Relaxed structures: P63/mmc Mg(0001) on Pnma SrZrO3(001)

11 cells of Mg(0001) on 2 of SrZrO3(001), with [5-4-10] along [010]; the film is strained by +4.2% and −2.5% in the plane and −0.5% along its normal. The learned potential PET-MAD placed the film on the substrate, for up to three pairs of terminations. DFT then relaxed up to 6 Å on each side of the interface, with the rest of the substrate held and the rest of the film rigid, and the same atoms of each slab alone.

The interface (Mg55O84Sr28Zr28), relaxed in r2SCAN+rVV10:
195
Lattice="0 8.203 0 -11.6516 0 0 0 0 44.8" pbc="T T F"
O -9.732 0.054 6.701
O -3.907 0.054 6.701
O -9.732 4.051 6.701
O -3.906 4.051 6.701
O -6.043 6.154 7.204
O -0.218 6.154 7.204
Sr -8.597 6.155 7.413
Sr -2.771 6.155 7.413
Sr -8.569 2.054 7.575
O -6.005 2.052 7.649
Sr -2.743 2.054 7.575
O -0.179 2.052 7.649
Zr -11.409 4.15 7.644
Zr -5.583 4.15 7.644
Zr -11.409 8.158 7.643
Zr -5.584 8.158 7.643
O -7.525 4.293 8.796
O -1.699 4.293 8.796
O -7.524 8.012 8.797
O -1.698 8.012 8.797
O -10.53 4.355 9.397
O -4.704 4.355 9.397
O -10.528 7.947 9.395
O -4.703 7.947 9.395
O -8.913 2.052 10.068
O -3.087 2.052 10.068
Zr -8.702 0.008 10.468
Zr -2.876 0.008 10.468
Sr -11.468 2.052 10.529
Sr -5.642 2.052 10.529
Zr -8.701 4.094 10.469
Zr -2.876 4.094 10.469
Sr -6.022 6.154 10.502
Sr -0.196 6.154 10.502
O -8.619 6.153 10.878
O -2.793 6.153 10.878
O -7.064 0.313 11.721
O -1.238 0.313 11.721
O -7.064 3.789 11.721
O -1.238 3.789 11.721
O -9.977 0.313 12.157
O -4.151 0.313 12.157
O -9.977 3.789 12.157
O -4.151 3.789 12.157
O -11.544 6.152 12.964
O -5.718 6.152 12.964
Sr -8.561 2.051 13.349
Sr -2.735 2.051 13.349
Zr -5.826 0 13.384
Zr 0 0 13.384
Zr -5.826 4.102 13.384
Zr 0 4.102 13.384
Sr -8.917 6.152 13.42
Sr -3.091 6.152 13.42
O -5.933 2.051 13.805
O -0.107 2.051 13.805
O -7.5 4.414 14.612
O -1.675 4.414 14.612
O -7.5 7.89 14.612
O -1.675 7.89 14.612
O -10.413 4.414 15.048
O -4.588 4.414 15.048
O -10.413 7.89 15.048
O -4.588 7.89 15.048
O -8.846 2.051 15.855
O -3.02 2.051 15.855
Sr -6.004 6.152 16.24
Sr -0.178 6.152 16.24
Zr -8.739 0 16.275
Zr -2.913 0 16.275
Sr -11.474 2.051 16.311
Sr -5.648 2.051 16.311
Zr -8.739 4.102 16.275
Zr -2.913 4.102 16.275
O -8.631 6.152 16.696
O -2.806 6.152 16.696
O -7.064 0.313 17.503
O -1.238 0.313 17.503
O -7.064 3.789 17.503
O -1.238 3.789 17.503
O -9.977 0.313 17.939
O -4.151 0.313 17.939
O -9.977 3.789 17.939
O -4.151 3.789 17.939
O -11.544 6.152 18.746
O -5.718 6.152 18.746
Sr -8.561 2.051 19.131
Sr -2.735 2.051 19.131
Zr -5.826 0 19.166
Zr 0 0 19.166
Zr -5.826 4.102 19.166
Zr 0 4.102 19.166
Sr -8.917 6.152 19.202
Sr -3.091 6.152 19.202
O -5.933 2.051 19.587
O -0.107 2.051 19.587
O -7.5 4.414 20.394
O -1.675 4.414 20.394
O -7.5 7.89 20.394
O -1.675 7.89 20.394
O -10.414 4.364 20.813
O -4.568 4.418 20.82
O -10.423 7.924 20.826
O -4.584 7.889 20.847
O -8.774 2.04 21.704
O -3.035 2.039 21.671
Zr -8.746 4.107 22.036
Sr -6.005 6.123 22.032
Sr -0.158 6.129 21.999
Zr -8.752 8.177 22.041
Sr -11.461 2.047 22.071
Zr -2.91 4.103 22.068
Zr -2.922 8.192 22.068
Sr -5.684 2.036 22.165
O -8.733 6.145 22.359
O -2.749 6.152 22.475
O -1.147 3.777 23.194
O -7.026 3.975 23.222
O -7.05 0.039 23.275
O -1.213 0.354 23.31
O -4.115 3.8 23.746
O -9.919 3.892 23.744
O -4.097 0.232 23.802
O -9.927 0.26 23.75
O -5.622 6.103 24.537
O -11.532 6.19 24.483
Sr -8.815 6.109 24.837
Zr -0.019 0.015 24.944
O -6.125 1.995 24.892
Sr -8.685 2.096 24.859
Sr -2.679 2.111 24.861
Zr -5.874 4.052 24.937
Zr -0.055 4.166 24.94
Zr -5.858 8.146 24.926
Sr -2.997 6.194 24.984
O -11.541 2.082 25.333
O -1.8 4.264 25.844
O -7.467 4.369 26.179
O -1.592 8.089 26.255
O -7.261 7.649 26.418
Mg -11.109 2.064 27.461
Mg -6.972 5.827 27.561
Mg -2.951 0.708 27.749
Mg -9.064 8.074 27.718
Mg -1.797 4.182 27.816
Mg -7.975 3.096 27.889
Mg -0.665 7.229 27.919
Mg -6.08 0.452 27.998
Mg -4.721 3.256 28.019
Mg -10.332 5.009 27.958
Mg -4.09 6.207 28.208
Mg -1.387 2.213 30.209
Mg -8.769 6.023 30.331
Mg -9.891 3.057 30.447
Mg -10.901 0.06 30.467
Mg -7.789 0.865 30.472
Mg -4.552 1.507 30.537
Mg -6.608 3.83 30.476
Mg -0.362 5.263 30.475
Mg -5.721 6.801 30.542
Mg -2.461 7.482 30.509
Mg -3.478 4.466 30.586
Mg -5.983 0.415 33.021
Mg -2.805 1.161 33.021
Mg -11.279 1.907 33.021
Mg -8.101 2.652 33.021
Mg -4.923 3.398 33.021
Mg -1.746 4.144 33.021
Mg -10.22 4.89 33.021
Mg -7.042 5.635 33.021
Mg -3.864 6.381 33.021
Mg -0.686 7.127 33.021
Mg -9.16 7.872 33.021
Mg -10.938 0.069 35.604
Mg -7.76 0.815 35.604
Mg -4.582 1.56 35.604
Mg -1.405 2.306 35.604
Mg -9.879 3.052 35.604
Mg -6.701 3.797 35.604
Mg -3.523 4.543 35.604
Mg -0.345 5.289 35.604
Mg -8.819 6.035 35.604
Mg -5.642 6.78 35.604
Mg -2.464 7.526 35.604
Mg -5.985 0.418 38.205
Mg -2.808 1.164 38.205
Mg -11.281 1.909 38.205
Mg -8.104 2.655 38.205
Mg -4.926 3.401 38.205
Mg -1.748 4.146 38.205
Mg -10.222 4.892 38.205
Mg -7.045 5.638 38.205
Mg -3.867 6.384 38.205
Mg -0.689 7.129 38.205
Mg -9.163 7.875 38.205

The strained slab of P63/mmc Mg(0001) alone (Mg55), relaxed in r2SCAN+rVV10:
55
Lattice="0 8.203 0 -11.6516 0 0 0 0 24" pbc="T T F"
Mg -5.973 0.385 6.827
Mg -2.796 1.131 6.825
Mg -11.269 1.876 6.824
Mg -8.092 2.622 6.824
Mg -4.914 3.368 6.824
Mg -1.736 4.114 6.824
Mg -10.21 4.86 6.825
Mg -7.032 5.605 6.824
Mg -3.855 6.35 6.824
Mg -0.677 7.097 6.824
Mg -9.151 7.842 6.823
Mg -10.92 0.02 9.448
Mg -7.743 0.767 9.447
Mg -4.565 1.513 9.449
Mg -1.387 2.258 9.447
Mg -9.861 3.004 9.448
Mg -6.684 3.749 9.447
Mg -3.506 4.495 9.447
Mg -0.328 5.241 9.448
Mg -8.801 5.987 9.447
Mg -5.624 6.732 9.448
Mg -2.446 7.478 9.447
Mg -5.97 0.386 12
Mg -2.792 1.132 12
Mg -11.266 1.878 12
Mg -8.088 2.624 12
Mg -4.91 3.369 12
Mg -1.733 4.115 12
Mg -10.207 4.861 12
Mg -7.029 5.607 12
Mg -3.851 6.352 12
Mg -0.673 7.098 12
Mg -9.147 7.844 12
Mg -10.925 0.04 14.584
Mg -7.747 0.786 14.584
Mg -4.569 1.532 14.584
Mg -1.392 2.277 14.584
Mg -9.866 3.023 14.584
Mg -6.688 3.769 14.584
Mg -3.51 4.514 14.584
Mg -0.333 5.26 14.584
Mg -8.806 6.006 14.584
Mg -5.629 6.752 14.584
Mg -2.451 7.497 14.584
Mg -5.972 0.389 17.185
Mg -2.795 1.135 17.185
Mg -11.269 1.881 17.185
Mg -8.091 2.626 17.185
Mg -4.913 3.372 17.185
Mg -1.735 4.118 17.185
Mg -10.209 4.863 17.185
Mg -7.032 5.609 17.185
Mg -3.854 6.355 17.185
Mg -0.676 7.101 17.185
Mg -9.15 7.846 17.185

The interface (Mg55O84Sr28Zr28), relaxed in r2SCAN+rVV10:
195
Lattice="0 8.203 0 -11.6516 0 0 0 0 44.8" pbc="T T F"
O -7.798 0.058 6.605
O -1.972 0.058 6.605
O -9.795 3.995 6.729
O -3.969 3.995 6.729
O -11.533 6.17 7.281
O -5.707 6.17 7.281
Sr -8.857 6.202 7.563
Sr -3.032 6.202 7.563
Zr -6.155 8.143 7.63
Zr -0.329 8.143 7.63
Sr -8.7 2.092 7.655
Sr -2.874 2.092 7.655
Zr -11.448 4.144 7.719
Zr -5.622 4.144 7.719
O -5.961 2.047 7.843
O -0.136 2.047 7.843
O -7.567 4.371 8.805
O -1.741 4.371 8.805
O -10.204 8.005 9.069
O -4.378 8.005 9.069
O -7.256 7.757 9.195
O -1.43 7.757 9.195
O -10.532 4.295 9.464
O -4.706 4.295 9.464
O -8.798 2.05 10.16
O -2.972 2.05 10.16
Zr -8.694 4.105 10.545
Zr -2.868 4.105 10.545
Sr -11.504 2.05 10.554
Sr -5.678 2.05 10.554
Sr -5.908 6.191 10.559
Sr -0.083 6.191 10.559
Zr -8.762 8.201 10.559
Zr -2.936 8.201 10.559
O -8.745 6.142 10.98
O -2.919 6.142 10.98
O -7.064 0.313 11.79
O -1.238 0.313 11.79
O -7.064 3.789 11.79
O -1.238 3.789 11.79
O -9.977 0.313 12.226
O -4.151 0.313 12.226
O -9.977 3.789 12.226
O -4.151 3.789 12.226
O -11.544 6.152 13.033
O -5.718 6.152 13.033
Sr -8.561 2.051 13.418
Sr -2.735 2.051 13.418
Zr -5.826 0 13.454
Zr 0 0 13.454
Zr -5.826 4.102 13.454
Zr 0 4.102 13.454
Sr -8.917 6.152 13.489
Sr -3.091 6.152 13.489
O -5.933 2.051 13.874
O -0.107 2.051 13.874
O -7.5 4.414 14.681
O -1.675 4.414 14.681
O -7.5 7.89 14.681
O -1.675 7.89 14.681
O -10.413 4.414 15.117
O -4.588 4.414 15.117
O -10.413 7.89 15.117
O -4.588 7.89 15.117
O -8.846 2.051 15.924
O -3.02 2.051 15.924
Zr -8.739 0 16.345
Zr -2.913 0 16.345
Zr -8.739 4.102 16.345
Zr -2.913 4.102 16.345
Sr -6.004 6.152 16.309
Sr -0.178 6.152 16.309
Sr -11.474 2.051 16.38
Sr -5.648 2.051 16.38
O -8.631 6.152 16.765
O -2.806 6.152 16.765
O -7.064 0.313 17.572
O -1.238 0.313 17.572
O -7.064 3.789 17.572
O -1.238 3.789 17.572
O -9.977 0.313 18.008
O -4.151 0.313 18.008
O -9.977 3.789 18.008
O -4.151 3.789 18.008
O -11.544 6.152 18.815
O -5.718 6.152 18.815
Zr -5.826 0 19.236
Zr 0 0 19.236
Sr -8.561 2.051 19.2
Sr -2.735 2.051 19.2
Zr -5.826 4.102 19.236
Zr 0 4.102 19.236
Sr -8.917 6.152 19.271
Sr -3.091 6.152 19.271
O -5.933 2.051 19.656
O -0.107 2.051 19.656
O -7.5 4.414 20.463
O -1.675 4.414 20.463
O -7.5 7.89 20.463
O -1.675 7.89 20.463
O -10.421 4.373 20.925
O -4.588 4.422 20.896
O -10.391 7.855 20.851
O -4.592 7.87 20.883
O -8.764 2.053 21.705
O -3.006 2.054 21.688
Zr -8.766 -0.001 22.13
Sr -11.525 2.064 22.146
Zr -2.941 4.104 22.106
Sr -6.022 6.118 22.083
Sr -0.158 6.149 22.079
Zr -2.912 8.2 22.096
Sr -5.709 1.998 22.16
Zr -8.742 4.087 22.156
O -8.671 6.15 22.546
O -2.789 6.154 22.51
O -6.975 3.823 23.276
O -1.223 3.808 23.349
O -1.394 0.34 23.487
O -7.234 0.217 23.582
O -10.196 0.469 23.552
O -4.27 0.344 23.657
O -4.097 3.798 23.799
O -9.953 3.84 23.881
O -5.626 6.118 24.585
O -11.636 6.192 24.583
Sr -2.789 2.047 24.903
Zr -11.551 0.047 25.029
Zr -5.866 4.05 25.007
Zr -0.102 4.157 25.012
Sr -2.993 6.139 24.977
Zr -5.707 8.135 25.013
Sr -8.667 2.006 25.137
Sr -8.838 6.092 25.079
O -5.863 1.977 25.419
O -0.148 2.111 25.506
O -7.523 4.248 26.041
O -9.963 8.066 26.177
O -1.739 4.362 26.257
O -4.253 8.084 26.541
Mg -5.473 1.538 27.536
Mg -0.299 2.439 27.621
Mg -2.502 0.27 27.813
Mg -3.453 3.805 27.752
Mg -1.184 5.584 27.864
Mg -4.749 6.608 27.933
Mg -6.921 4.447 27.95
Mg -10.68 7.811 28.023
Mg -7.617 7.464 28.105
Mg -9.944 4.744 28.176
Mg -8.704 2.01 28.479
Mg -2.128 2.409 30.319
Mg -5.282 3.158 30.413
Mg -4.209 0.18 30.546
Mg -3.137 5.413 30.45
Mg -1.02 7.609 30.529
Mg -10.664 1.653 30.586
Mg -0.031 4.62 30.619
Mg -6.276 6.105 30.584
Mg -9.456 6.873 30.582
Mg -7.27 0.86 30.707
Mg -8.422 3.904 30.692
Mg -2.425 0.544 33.103
Mg -5.603 1.29 33.103
Mg -8.781 2.036 33.103
Mg -0.307 2.782 33.103
Mg -3.485 3.527 33.103
Mg -6.662 4.273 33.103
Mg -9.84 5.019 33.103
Mg -1.366 5.764 33.103
Mg -4.544 6.51 33.103
Mg -7.721 7.256 33.103
Mg -10.899 8.002 33.103
Mg -4.203 0.145 35.687
Mg -7.38 0.891 35.687
Mg -10.558 1.637 35.687
Mg -2.084 2.382 35.687
Mg -5.262 3.128 35.687
Mg -8.44 3.874 35.687
Mg -11.617 4.619 35.687
Mg -3.144 5.365 35.687
Mg -6.321 6.111 35.687
Mg -9.499 6.857 35.687
Mg -1.025 7.602 35.687
Mg -2.428 0.542 38.288
Mg -5.606 1.288 38.288
Mg -8.784 2.033 38.288
Mg -0.31 2.779 38.288
Mg -3.487 3.525 38.288
Mg -6.665 4.27 38.288
Mg -9.843 5.016 38.288
Mg -1.369 5.762 38.288
Mg -4.546 6.508 38.288
Mg -7.724 7.253 38.288
Mg -10.902 7.999 38.288
